Relaxed crystal structures

TeSe6Cl2 (C2/c), relaxed in r2SCAN+rVV10:
{"group": "C2/c", "cell": {"a": 12.434, "b": 10.633, "c": 10.48, "beta": 113.82}, "sites": [["Te", "4e", 0, 0.1135, 0.25], ["Se", "8f", 0.0497, 0.3526, 0.9942], ["Se", "8f", 0.0842, 0.1993, 0.8538], ["Se", "8f", 0.0998, 0.2694, 0.4566], ["Cl", "8f", 0.197, 0.1126, 0.2382]]}
